Relaxed structures from a DFT study of these cases:
- the reaction Zn* + en(g) → Zn(en)* (en = ethylenediamine) at a top Zn atom (originally bonded to 4 F and 1 O) on fluorinated wurtzite ZnO(10-10), with 11.9 F per nm²
- the reaction Zn(en)* + 2 F* → Zn vacancy + ZnF2(en)(g) (en = ethylenediamine) at a top Zn atom (originally bonded to 4 F and 1 O) on fluorinated wurtzite ZnO(10-10), with 11.9 F per nm²
- the reaction Zn* + 2 F* → Zn vacancy + ZnF2(g) at a top Zn atom (originally bonded to 4 F and 1 O) on fluorinated wurtzite ZnO(10-10), with 11.9 F per nm²
- the reaction Zn* + 2 F* + en(g) → Zn vacancy + ZnF2(en)(g) (en = ethylenediamine) at a top Zn atom (originally bonded to 4 F and 1 O) on fluorinated wurtzite ZnO(10-10), with 11.9 F per nm²
- a top Zn atom (originally bonded to 4 F and 1 O) carrying 1 en (en = ethylenediamine) on fluorinated wurtzite ZnO(10-10), with 11.9 F per nm²

They can include metastable forms and reference structures, such as a clean host or a free molecule. Learned potentials proposed many of the starting structures, and made any amorphous part.

A slab (C2F32H8N2O48Zn64), relaxed in r2SCAN+rVV10 with the first 72 atoms held:
156
Lattice="12.232 0 0 -5.4269 10.9622 0 0 0 32.5" pbc="T T F"
F 7.604 2.604 6
F 3.189 5.344 6
F -1.225 8.085 6
F 6.592 10.825 6
F 5.708 0.108 6.566
F 1.293 2.848 6.566
F 9.11 5.589 6.566
F 4.696 8.329 6.566
Zn 0.763 1.065 7.164
Zn 8.58 3.806 7.164
Zn 4.166 6.546 7.164
Zn -0.249 9.287 7.164
Zn 6.806 1.475 7.353
Zn 2.391 4.216 7.353
Zn -2.023 6.957 7.353
Zn 5.794 9.697 7.353
O 2.419 0.333 7.753
O 10.237 3.073 7.753
O 5.822 5.814 7.753
O 1.407 8.554 7.753
F 8.484 0.379 7.923
F 4.069 3.119 7.923
F -0.345 5.86 7.923
F 7.472 8.6 7.923
O 11.643 0.29 8.563
Zn 10.093 1.431 8.645
O 7.228 3.031 8.563
Zn 5.678 4.171 8.645
O 2.813 5.771 8.563
Zn 1.264 6.912 8.645
O -1.601 8.512 8.563
Zn -3.151 9.652 8.645
Zn 3.641 1.34 8.679
Zn -0.774 4.081 8.679
Zn 7.043 6.822 8.679
Zn 2.629 9.562 8.679
F 5.519 0.695 8.988
F 1.105 3.436 8.988
F 8.922 6.176 8.988
F 4.507 8.917 8.988
Zn 12.2 0.006 10.413
Zn 7.785 2.747 10.413
Zn 3.371 5.487 10.413
Zn -1.044 8.228 10.413
O 9.46 1.704 10.505
O 5.045 4.444 10.505
O 0.63 7.185 10.505
O -3.784 9.925 10.505
O 3.331 1.725 10.573
O -1.083 4.466 10.573
O 6.734 7.206 10.573
O 2.319 9.947 10.573
Zn 6.114 0.017 10.766
Zn 1.699 2.757 10.766
Zn -2.716 5.498 10.766
Zn 5.102 8.238 10.766
Zn 9.171 0.023 11.44
Zn 10.832 2.724 11.447
Zn 4.756 2.763 11.44
Zn 0.342 5.504 11.44
Zn 6.417 5.465 11.447
Zn -4.073 8.244 11.44
Zn 2.002 8.205 11.447
Zn -2.412 10.946 11.447
O 0.27 1.677 11.48
O 6.446 1.766 11.519
O 8.087 4.417 11.48
O 2.031 4.507 11.519
O -2.384 7.247 11.519
O 3.673 7.158 11.48
O -0.742 9.898 11.48
O 5.433 9.988 11.519
O 2.469 0.288 13.339
O 8.642 0.357 13.3
Zn 0.795 1.34 13.346
O 4.234 3.128 13.31
O -0.151 5.888 13.313
Zn 4.236 6.809 13.337
O 1.447 8.508 13.34
O 7.674 8.568 13.331
Zn -0.227 9.547 13.343
Zn 6.963 1.371 13.36
O 10.309 3.031 13.353
Zn 8.61 4.07 13.355
Zn 2.575 4.17 13.373
O 5.922 5.793 13.359
Zn -1.837 6.901 13.377
Zn 6.023 9.629 13.367
Zn 2.894 9.569 14.029
Zn 3.892 1.388 14.061
Zn -0.523 4.155 14.07
Zn 7.416 6.781 14.122
O 5.527 0.332 14.225
O 7.229 3.043 14.245
O 1.122 3.101 14.187
O 9.063 5.767 14.245
O 4.556 8.582 14.169
O 2.836 5.857 14.298
O 11.675 0.347 14.353
Zn 9.97 1.351 14.374
Zn 5.597 4.117 14.421
O -1.567 8.567 14.357
Zn -3.254 9.596 14.435
Zn 1.149 6.856 14.457
F 6.787 7.634 15.826
F 3.204 1.907 15.86
F -0.888 4.819 15.921
F 2.272 10.108 15.856
Zn 4.902 8.248 16.041
Zn 1.385 2.806 16.079
Zn 7.795 2.866 16.14
Zn 3.429 5.593 16.15
Zn 0.423 10.913 16.1
Zn 0.089 0.156 16.213
O 9.265 1.619 16.187
O 4.876 4.336 16.214
Zn 9.394 5.303 16.217
Zn -0.901 8.264 16.186
O -3.807 9.957 16.299
O 0.695 7.185 16.351
O 7.66 4.685 16.535
F -2.579 7.223 16.779
F 6.232 1.738 16.882
F 1.949 4.483 16.889
F 5.276 10.025 16.856
O 3.783 7.207 17.049
O 0.154 1.841 17.091
O -0.742 9.902 17.104
Zn 8.982 0.097 17.428
Zn 4.535 2.833 17.431
Zn 8.021 8.314 17.411
Zn 10.626 2.407 17.469
Zn 6.195 5.28 17.553
Zn 2.133 8.024 17.569
Zn -2.409 10.656 17.613
Zn 0.209 5.828 17.777
F 9.961 4.123 17.902
F 3.487 1.47 18.313
F 6.931 6.963 18.273
F 2.52 9.765 18.336
F 9.869 1.167 18.78
H 0.539 3.341 18.823
F 5.351 4.014 18.773
F -3.204 9.269 18.788
H -2.2 6.006 18.86
F 1.473 6.898 18.966
N -1.313 6.437 19.105
N 0.502 4.301 19.161
H -1.47 7.441 19.159
H 1.44 4.539 19.473
H -1.339 3.846 20.036
C -0.464 4.451 20.272
C -0.866 5.913 20.415
H -0.012 6.513 20.728
H -0.047 4.094 21.217
H -1.654 5.998 21.167

A slab (C2F32H8N2O48Zn64), relaxed in r2SCAN+rVV10 with the first 72 atoms held:
156
Lattice="12.232 0 0 -5.4269 10.9622 0 0 0 32.5" pbc="T T F"
F 7.604 2.604 6
F 3.189 5.344 6
F -1.225 8.085 6
F 6.592 10.825 6
F 5.708 0.108 6.566
F 1.293 2.848 6.566
F 9.11 5.589 6.566
F 4.696 8.329 6.566
Zn 0.763 1.065 7.164
Zn 8.58 3.806 7.164
Zn 4.166 6.546 7.164
Zn -0.249 9.287 7.164
Zn 6.806 1.475 7.353
Zn 2.391 4.216 7.353
Zn -2.023 6.957 7.353
Zn 5.794 9.697 7.353
O 2.419 0.333 7.753
O 10.237 3.073 7.753
O 5.822 5.814 7.753
O 1.407 8.554 7.753
F 8.484 0.379 7.923
F 4.069 3.119 7.923
F -0.345 5.86 7.923
F 7.472 8.6 7.923
O 11.643 0.29 8.563
Zn 10.093 1.431 8.645
O 7.228 3.031 8.563
Zn 5.678 4.171 8.645
O 2.813 5.771 8.563
Zn 1.264 6.912 8.645
O -1.601 8.512 8.563
Zn -3.151 9.652 8.645
Zn 3.641 1.34 8.679
Zn -0.774 4.081 8.679
Zn 7.043 6.822 8.679
Zn 2.629 9.562 8.679
F 5.519 0.695 8.988
F 1.105 3.436 8.988
F 8.922 6.176 8.988
F 4.507 8.917 8.988
Zn 12.2 0.006 10.413
Zn 7.785 2.747 10.413
Zn 3.371 5.487 10.413
Zn -1.044 8.228 10.413
O 9.46 1.704 10.505
O 5.045 4.444 10.505
O 0.63 7.185 10.505
O -3.784 9.925 10.505
O 3.331 1.725 10.573
O -1.083 4.466 10.573
O 6.734 7.206 10.573
O 2.319 9.947 10.573
Zn 6.114 0.017 10.766
Zn 1.699 2.757 10.766
Zn -2.716 5.498 10.766
Zn 5.102 8.238 10.766
Zn 9.171 0.023 11.44
Zn 10.832 2.724 11.447
Zn 4.756 2.763 11.44
Zn 0.342 5.504 11.44
Zn 6.417 5.465 11.447
Zn -4.073 8.244 11.44
Zn 2.002 8.205 11.447
Zn -2.412 10.946 11.447
O 0.27 1.677 11.48
O 6.446 1.766 11.519
O 8.087 4.417 11.48
O 2.031 4.507 11.519
O -2.384 7.247 11.519
O 3.673 7.158 11.48
O -0.742 9.898 11.48
O 5.433 9.988 11.519
O 2.49 0.291 13.33
O 8.648 0.383 13.311
Zn 0.813 1.328 13.327
O 4.252 3.138 13.313
O 10.304 3.055 13.337
Zn 8.611 4.069 13.345
O 5.876 5.773 13.342
O -0.142 5.86 13.331
O 7.644 8.599 13.303
Zn -0.184 9.536 13.336
Zn 6.985 1.427 13.381
Zn 2.566 4.169 13.385
Zn 4.184 6.811 13.355
Zn -1.814 6.879 13.367
O 1.481 8.491 13.362
Zn 5.961 9.607 13.364
Zn 3.922 1.379 14.029
Zn -0.493 4.122 14.098
Zn 7.304 6.855 14.056
Zn 2.875 9.607 14.094
O 5.556 0.336 14.201
O 1.14 3.063 14.199
O 8.954 5.832 14.188
O 4.524 8.572 14.214
O 11.661 0.339 14.266
O -1.523 8.541 14.335
Zn -3.198 9.555 14.349
Zn 9.996 1.379 14.371
O 7.277 3.078 14.37
Zn 5.582 4.114 14.436
O 2.851 5.821 14.353
Zn 1.166 6.839 14.517
F 3.367 1.955 15.847
F 6.679 7.48 15.847
F -1.131 4.707 15.893
F 2.279 10.28 15.888
Zn 0.115 0 16.048
Zn 1.466 2.674 16.086
Zn 9.263 5.45 16.065
Zn 4.78 8.197 16.111
Zn 0.399 10.947 16.096
O 9.535 1.665 16.25
Zn 7.962 2.8 16.219
Zn 3.435 5.537 16.245
Zn -0.913 8.288 16.206
O -3.766 9.833 16.178
O 5.025 4.409 16.285
O 0.586 7.115 16.361
F 1.848 4.441 16.735
F -2.596 7.251 16.833
F 5.387 9.926 16.837
F 6.324 1.739 16.891
O 0.439 1.521 17.082
O 8.089 4.463 17.086
O 3.603 7.2 17.076
O -0.849 9.981 17.068
Zn 9.173 0.138 17.428
Zn 7.969 8.347 17.398
Zn 4.644 2.852 17.479
Zn -2.555 10.783 17.527
Zn 10.998 2.282 17.612
Zn 6.404 5.189 17.621
Zn 0.172 5.631 17.652
Zn 2.012 7.81 17.922
F 3.572 1.487 18.295
F -0.584 3.914 18.301
F 7.016 6.934 18.291
F 2.995 9.692 18.348
H 0.067 9.35 18.604
F -3.5 9.553 18.746
F 9.949 1.246 18.842
F 5.514 3.945 18.828
F 1.667 6.066 18.833
H -2.129 5.931 18.878
N -1.204 6.247 19.158
H -1.86 8.24 19.203
N 0.717 8.791 19.175
H 1.388 9.454 19.553
H -0.882 5.544 19.819
C -1.334 7.542 19.855
C -0.009 8.135 20.285
H -1.961 7.423 20.743
H 0.637 7.367 20.715
H -0.221 8.876 21.06

A slab (C2F32H8N2O48Zn64), relaxed in r2SCAN+rVV10 with the first 72 atoms held:
156
Lattice="12.232 0 0 -5.4269 10.9622 0 0 0 32.5" pbc="T T F"
F 7.604 2.604 6
F 3.189 5.344 6
F -1.225 8.085 6
F 6.592 10.825 6
F 5.708 0.108 6.566
F 1.293 2.848 6.566
F 9.11 5.589 6.566
F 4.696 8.329 6.566
Zn 0.763 1.065 7.164
Zn 8.58 3.806 7.164
Zn 4.166 6.546 7.164
Zn -0.249 9.287 7.164
Zn 6.806 1.475 7.353
Zn 2.391 4.216 7.353
Zn -2.023 6.957 7.353
Zn 5.794 9.697 7.353
O 2.419 0.333 7.753
O 10.237 3.073 7.753
O 5.822 5.814 7.753
O 1.407 8.554 7.753
F 8.484 0.379 7.923
F 4.069 3.119 7.923
F -0.345 5.86 7.923
F 7.472 8.6 7.923
O 11.643 0.29 8.563
Zn 10.093 1.431 8.645
O 7.228 3.031 8.563
Zn 5.678 4.171 8.645
O 2.813 5.771 8.563
Zn 1.264 6.912 8.645
O -1.601 8.512 8.563
Zn -3.151 9.652 8.645
Zn 3.641 1.34 8.679
Zn -0.774 4.081 8.679
Zn 7.043 6.822 8.679
Zn 2.629 9.562 8.679
F 5.519 0.695 8.988
F 1.105 3.436 8.988
F 8.922 6.176 8.988
F 4.507 8.917 8.988
Zn 12.2 0.006 10.413
Zn 7.785 2.747 10.413
Zn 3.371 5.487 10.413
Zn -1.044 8.228 10.413
O 9.46 1.704 10.505
O 5.045 4.444 10.505
O 0.63 7.185 10.505
O -3.784 9.925 10.505
O 3.331 1.725 10.573
O -1.083 4.466 10.573
O 6.734 7.206 10.573
O 2.319 9.947 10.573
Zn 6.114 0.017 10.766
Zn 1.699 2.757 10.766
Zn -2.716 5.498 10.766
Zn 5.102 8.238 10.766
Zn 9.171 0.023 11.44
Zn 10.832 2.724 11.447
Zn 4.756 2.763 11.44
Zn 0.342 5.504 11.44
Zn 6.417 5.465 11.447
Zn -4.073 8.244 11.44
Zn 2.002 8.205 11.447
Zn -2.412 10.946 11.447
O 0.27 1.677 11.48
O 6.446 1.766 11.519
O 8.087 4.417 11.48
O 2.031 4.507 11.519
O -2.384 7.247 11.519
O 3.673 7.158 11.48
O -0.742 9.898 11.48
O 5.433 9.988 11.519
O 2.46 0.326 13.32
O 8.646 0.332 13.344
O 4.214 3.153 13.29
Zn 8.631 4.06 13.332
O -0.201 5.826 13.332
O 5.915 5.771 13.318
Zn 4.22 6.786 13.318
O 1.501 8.512 13.304
O 7.685 8.626 13.328
Zn -0.158 9.557 13.35
Zn 0.765 1.343 13.357
Zn 7.001 1.384 13.367
O 10.295 3.004 13.373
Zn 2.529 4.161 13.378
Zn -1.833 6.928 13.373
Zn 5.994 9.66 13.387
Zn 3.896 1.396 14.003
Zn 7.319 6.876 14.046
O 5.526 0.375 14.209
O 1.096 3.105 14.227
Zn -0.576 4.127 14.171
O 8.98 5.816 14.21
O 4.64 8.475 14.152
Zn 2.975 9.532 14.172
O 7.224 3.094 14.28
O 2.839 5.829 14.305
O -1.534 8.582 14.345
O 11.699 0.351 14.412
Zn 5.553 4.131 14.359
Zn 1.162 6.869 14.355
Zn -3.214 9.63 14.423
Zn 9.965 1.312 14.476
F 3.347 2.054 15.816
F 1.726 9.611 15.764
F 6.749 7.287 15.892
F 4.177 10.25 15.904
Zn 1.476 2.722 16.078
Zn 7.762 2.938 16.13
F -1.149 4.588 16.121
Zn 9.228 5.533 16.094
Zn 3.571 5.709 16.119
Zn 4.961 8.361 16.129
Zn 0.286 10.959 16.1
O 5.059 4.476 16.22
O 0.548 7.075 16.193
Zn -0.96 8.297 16.221
Zn 0.106 0.111 16.287
O 9.318 1.831 16.279
O -3.696 10.005 16.257
F 6.234 1.769 16.862
F 2.124 4.442 16.867
F -2.602 7.276 16.912
O 3.621 7.36 16.978
O 0.197 1.854 17.105
O 8.015 4.536 17.102
O -0.775 9.909 17.174
F 6.118 9.507 17.311
Zn 4.581 2.933 17.411
Zn 1.971 8.24 17.402
Zn 8.935 0.253 17.452
Zn 10.704 2.498 17.539
Zn 0.548 5.721 17.496
Zn 7.896 8.469 17.52
Zn 6.328 5.347 17.573
Zn -2.419 10.7 17.677
F 2.301 10.012 18.229
F 3.474 1.583 18.259
H 8.995 3.994 18.409
F 7.016 6.952 18.397
H 0.432 3.436 18.717
F 10.081 0.985 18.775
F 5.392 4.069 18.772
H -1.805 5.739 18.771
F 1.133 7.129 18.783
N 9.867 3.728 18.918
F -3.408 9.531 18.872
N 0.513 4.411 19.015
H 1.464 4.502 19.368
C -1.825 4.953 19.536
H 9.617 3.052 19.639
C -0.44 4.75 20.098
H -2.493 5.311 20.324
H -0.096 5.681 20.547
H -0.439 3.967 20.861

A molecule (C2F2H8N2Zn), relaxed in r2SCAN+rVV10:
15
C2F2H8N2Zn
Zn -1.443 -1.07 -0.175
F -1.638 -0.619 -1.933
F -2.087 -2.047 1.185
N -0.994 0.923 0.495
C 0.339 1.188 -0.072
C 1.264 0.018 0.228
N 0.699 -1.217 -0.338
H -1.004 1.035 1.502
H -1.684 1.553 0.103
H 0.209 1.281 -1.152
H 0.784 2.114 0.305
H 1.344 -0.121 1.309
H 2.266 0.24 -0.152
H 0.801 -1.236 -1.348
H 1.144 -2.041 0.044
